Relaxed surfaces of TaMo3 (Immm)

Miller indices refer to the conventional cell with roughly a = 3.2 Å, b = 4.5 Å, c = 9.0 Å. A slab's termination, or an adsorbate's site, needn't be the most stable one. Unless it was free, the lattice is the bulk crystal's, which may come from another functional.

A (001) slab (9 Mo and 3 Ta atoms), relaxed in r2SCAN with the first 4 atoms held:
12
Lattice="3.1838 0 0 0 4.5005 0 0 0 26.2011" pbc="T T F"
Mo 0 0 11.957
Ta 1.592 2.25 11.957
Mo 1.592 0 14.176
Mo 0 2.25 14.244
Ta 0 0 7.498
Mo 1.592 2.25 7.547
Mo 1.592 0 9.735
Mo 0 2.25 9.658
Ta 0 0 16.478
Mo 1.592 2.25 16.467
Mo 0 2.25 18.593
Mo 1.592 0 18.674

A (112) slab (21 Mo and 7 Ta atoms), relaxed in r2SCAN:
28
Lattice="5.2828 0 0 0.9576 5.429 0 0 0 28.4436" pbc="T T F"
Ta 4.311 2.048 7.511
Mo 1.864 3.377 7.548
Mo 4.824 4.755 7.545
Mo 1.474 0.674 7.572
Mo 5.255 0.012 9.689
Mo 2.884 1.355 9.716
Mo 0.506 2.71 9.727
Ta 3.366 4.069 9.718
Ta 1.442 0.683 11.973
Mo 4.296 2.038 11.956
Mo 1.925 3.397 11.966
Mo 4.833 4.745 11.985
Mo 0.009 0.002 14.222
Mo 2.92 1.355 14.236
Ta 0.488 2.716 14.222
Mo 3.338 4.078 14.207
Mo 1.425 0.687 16.459
Mo 4.333 2.036 16.477
Mo 1.962 3.395 16.488
Ta 4.816 4.75 16.471
Ta 2.892 1.364 18.725
Mo 5.752 2.723 18.717
Mo 3.374 4.077 18.728
Mo 1.003 5.421 18.755
Mo 1.435 0.678 20.899
Mo 4.394 2.056 20.896
Ta 1.947 3.385 20.932
Mo 4.784 4.759 20.872

A (010) slab (21 Mo and 7 Ta atoms), relaxed in r2SCAN:
28
Lattice="3.1838 0 0 0 9.0135 0 0 0 28.4015" pbc="T T F"
Ta 0 0 7.457
Mo 0 4.507 7.52
Mo 1.592 2.306 7.569
Mo 1.592 6.707 7.569
Mo 1.592 0 9.681
Mo 0 2.22 9.689
Ta 1.592 4.507 9.716
Mo 0 6.793 9.689
Ta 0 0 11.94
Mo 1.592 2.288 11.954
Mo 0 4.507 11.955
Mo 1.592 6.726 11.954
Mo 1.592 0 14.201
Mo 0 2.211 14.201
Ta 1.592 4.507 14.201
Mo 0 6.802 14.201
Mo 1.592 2.288 16.447
Mo 0 4.507 16.447
Mo 1.592 6.726 16.447
Ta 0 0 16.461
Mo 1.592 0 18.72
Mo 0 2.22 18.712
Ta 1.592 4.507 18.686
Mo 0 6.793 18.712
Mo 1.592 2.306 20.833
Mo 1.592 6.707 20.833
Ta 0 0 20.945
Mo 0 4.507 20.882

A (110) slab (18 Mo and 6 Ta atoms), relaxed in r2SCAN with the first 8 atoms held:
24
Lattice="5.2828 0 0 -2.4064 4.7029 0 0 0 29.1955" pbc="T T F"
Mo 2.853 0.412 12.648
Mo -0.933 2.728 12.648
Ta 0.002 0.003 13.948
Mo 1.44 2.354 13.948
Mo 3.813 1.981 15.248
Mo 0.027 4.297 15.248
Ta 0.961 1.572 16.547
Mo 2.399 3.923 16.547
Mo 3.752 1.911 7.64
Mo -0.008 4.211 7.64
Ta 0.947 1.548 8.722
Mo 2.383 3.896 8.726
Mo 3.393 1.186 10.021
Mo -0.49 3.561 10.021
Mo 0.485 0.793 11.327
Ta 1.926 3.148 11.338
Mo 3.39 1.158 17.855
Mo -0.513 3.545 17.855
Mo 0.471 0.77 19.152
Ta 1.914 3.13 19.159
Mo 2.848 0.447 20.455
Mo -0.899 2.739 20.455
Ta 0.031 0.05 21.6
Mo 1.449 2.369 21.598

A (114) slab (42 Mo and 14 Ta atoms), relaxed in r2SCAN:
56
Lattice="5.5128 0 0 1.8422 13.7599 0 0 0 26.87" pbc="T T F"
Mo 0.952 5.414 7.672
Mo 3.624 5.464 7.739
Ta 1.812 7.857 8.394
Mo 4.564 7.88 8.442
Ta 0.834 1.039 8.474
Mo 3.612 1.117 8.487
Mo 4.561 3.422 9.175
Mo 1.805 3.508 9.203
Mo 5.519 10.237 9.194
Mo 2.753 10.332 9.254
Ta 6.434 12.756 9.946
Mo 3.675 12.751 9.987
Mo 2.776 5.911 10.069
Ta 5.538 5.91 10.064
Mo 2.777 1.451 10.824
Mo 5.536 1.491 10.896
Mo 3.675 8.349 10.851
Mo 6.438 8.391 10.907
Mo 1.842 10.822 11.7
Ta 4.598 10.828 11.707
Mo 0.924 3.937 11.757
Ta 3.678 3.93 11.755
Mo 2.763 13.251 12.526
Mo 1.852 6.375 12.602
Mo 4.601 6.42 12.64
Mo 5.525 13.3 12.578
Ta 1.835 1.977 13.435
Mo 4.592 1.977 13.435
Ta 2.756 8.856 13.435
Mo 5.513 8.856 13.435
Mo 6.425 11.293 14.23
Mo 5.501 4.413 14.292
Mo 2.75 4.462 14.344
Mo 3.661 11.338 14.268
Mo 2.747 0.016 15.113
Ta 5.505 0.023 15.115
Mo 3.671 6.89 15.17
Ta 6.428 6.885 15.163
Mo 0.894 2.502 16.046
Mo 3.647 2.462 15.974
Mo 4.588 9.322 15.963
Mo 1.838 9.364 16.019
Mo 2.736 11.802 16.801
Ta 5.488 11.803 16.806
Mo 1.838 4.961 16.883
Ta 4.592 4.957 16.924
Mo 2.76 7.381 17.616
Mo 1.865 0.445 17.667
Mo 4.622 0.531 17.695
Mo 5.506 7.476 17.676
Mo 5.572 2.836 18.383
Ta 2.837 2.914 18.396
Mo 6.462 9.833 18.428
Ta 3.701 9.856 18.476
Mo 1.889 12.249 19.131
Mo 4.561 12.299 19.198

A (103) slab (42 Mo and 14 Ta atoms), relaxed in r2SCAN:
56
Lattice="4.5005 0 0 0 13.1329 0 0 0 30.196" pbc="T T F"
Ta 0 0.068 7.715
Mo 0 2.733 8.21
Mo 2.25 9.317 8.273
Mo 0 5.474 8.706
Mo 2.25 12.052 8.662
Mo 2.25 1.58 9.081
Mo 0 8.078 9.138
Ta 0 10.809 9.535
Ta 2.25 4.278 9.628
Mo 2.25 6.965 10.112
Mo 0 0.424 10.241
Mo 0 3.1 10.708
Mo 2.25 9.652 10.694
Mo 0 5.766 11.215
Mo 2.25 12.346 11.241
Ta 2.25 1.949 11.832
Ta 0 8.485 11.792
Mo 2.25 4.669 12.385
Mo 0 11.216 12.389
Mo 0 0.777 12.929
Mo 2.25 7.347 12.916
Mo 2.25 10.021 13.43
Mo 0 3.469 13.457
Ta 0 6.194 14.008
Ta 2.25 12.744 14.017
Mo 2.25 2.356 14.574
Mo 0 8.913 14.58
Mo 2.25 5.04 15.107
Mo 0 11.583 15.089
Mo 0 1.134 15.622
Mo 2.25 7.71 15.616
Ta 0 3.879 16.179
Ta 2.25 10.43 16.188
Mo 2.25 0.021 16.739
Mo 0 6.602 16.766
Mo 2.25 2.713 17.267
Mo 0 9.277 17.28
Mo 2.25 5.408 17.807
Mo 0 11.954 17.811
Ta 0 1.541 18.364
Ta 2.25 8.138 18.404
Mo 0 4.277 18.955
Mo 2.25 10.857 18.981
Mo 2.25 0.39 19.488
Mo 0 6.972 19.502
Mo 2.25 3.066 19.955
Mo 0 9.658 20.084
Ta 0 12.346 20.568
Ta 2.25 5.814 20.661
Mo 0 1.911 21.115
Mo 2.25 8.546 21.058
Mo 0 4.571 21.534
Mo 2.25 11.149 21.49
Mo 0 7.307 21.923
Mo 2.25 0.757 21.986
Ta 2.25 3.422 22.481

A (121) slab (42 Mo and 14 Ta atoms), relaxed in r2SCAN:
56
Lattice="5.2828 0 0 2.3888 13.5776 0 0 0 27.504" pbc="T T F"
Ta 5.247 0.044 7.702
Mo 3.73 2.303 8.106
Mo 2.277 9.113 8.166
Mo 2.475 4.603 8.487
Mo 6.253 11.434 8.463
Mo 2.413 0.141 8.887
Mo 6.306 6.918 8.924
Ta 0.923 2.471 9.222
Ta 4.791 9.243 9.256
Mo 3.306 11.556 9.643
Mo 4.781 4.771 9.693
Mo 3.382 7.033 10.072
Mo 4.801 0.28 10.185
Mo 3.383 2.557 10.606
Mo 1.932 9.347 10.587
Ta 1.948 4.864 11.029
Ta 5.76 11.671 11.048
Mo 1.881 0.421 11.514
Mo 5.764 7.196 11.451
Mo 4.325 9.491 11.921
Mo 5.759 2.719 11.953
Mo 4.364 4.999 12.392
Mo 2.901 11.785 12.41
Ta 2.895 7.328 12.835
Ta 4.32 0.55 12.871
Mo 2.842 2.872 13.312
Mo 6.692 9.649 13.3
Mo 1.44 5.16 13.752
Mo 5.276 11.949 13.752
Mo 1.471 0.672 14.204
Mo 5.321 7.449 14.192
Ta 3.843 9.77 14.633
Ta 5.268 2.993 14.669
Mo 3.799 5.321 15.112
Mo 2.368 12.113 15.094
Mo 3.838 0.83 15.583
Mo 2.403 7.602 15.551
Mo 6.282 9.899 15.99
Mo 2.399 3.125 16.053
Ta 6.215 5.457 16.475
Ta 4.791 12.227 16.456
Mo 0.948 0.974 16.917
Mo 4.78 7.764 16.898
Mo 3.362 10.041 17.319
Mo 4.781 3.288 17.432
Mo 3.382 5.55 17.811
Mo 7.245 12.342 17.861
Ta 3.372 1.078 18.248
Ta 1.957 7.85 18.282
Mo 1.857 3.402 18.58
Mo 5.75 10.18 18.617
Mo 5.688 5.718 19.017
Mo 4.298 12.464 19.041
Mo 0.603 1.207 19.338
Mo 4.433 8.017 19.398
Ta 2.916 10.276 19.802
